Relaxed structures: R-3c AlF3(01-12) on P2/c ScTaO4(010)

1 cell of AlF3(01-12) on 1 of ScTaO4(010), with [2-1-10] along [100]; the film is strained by +2.8% and −0.4% in the plane and +0.1% along its normal. The learned potential PET-MAD placed the film on the substrate, for up to three pairs of terminations. DFT then relaxed up to 6 Å on each side of the interface, with the rest of the substrate held and the rest of the film rigid, and the same atoms of each slab alone.

The strained slab of R-3c AlF3(01-12) alone (12 Al and 36 F atoms), relaxed in r2SCAN+rVV10:
48
Lattice="4.8034 0 0 0.1299 5.1068 0 0 0 34.56" pbc="T T F"
F 2.466 0.324 6.86
F 0.571 1.514 8.186
F 0.914 4.005 8.25
Al 1.953 0.343 8.442
Al 4.454 2.886 8.768
F 3.032 1.832 8.865
F 3.393 4.27 8.957
F 1.516 0.331 10.283
F 0.164 2.778 10.42
F 3.055 3.836 11.711
F 3.392 1.288 11.772
Al 1.955 0.205 12.042
Al 4.426 2.755 12.123
F 0.656 4.234 12.39
F 1 1.666 12.466
F 2.402 0.085 13.819
F 3.928 2.708 13.82
F 0.53 1.076 15.197
F 1.047 3.635 15.248
Al 1.932 0.02 15.552
Al 4.397 2.571 15.55
F 2.945 1.511 15.87
F 3.456 4.061 15.917
F 4.864 2.437 17.279
F 1.587 5.06 17.28
F 3.378 0.879 18.708
F 2.991 3.427 18.656
Al 4.394 2.371 19.012
Al 2.055 4.922 19.01
F 0.603 3.863 19.33
F 0.984 1.306 19.377
F 3.918 2.304 20.74
F 2.522 4.788 20.738
F 0.519 0.672 22.116
F 1.036 3.231 22.168
Al 2.054 4.72 22.44
Al 4.394 2.163 22.516
F 2.939 1.094 22.79
F 3.439 3.652 22.848
F 1.518 4.685 24.142
F 4.828 2.04 24.281
F 3.087 3.2 25.63
F 3.331 0.528 25.7
Al 2.03 4.589 25.795
Al 4.402 2.022 26.136
F 0.759 3.477 26.325
F 0.992 0.861 26.382
F 3.89 2.02 27.724
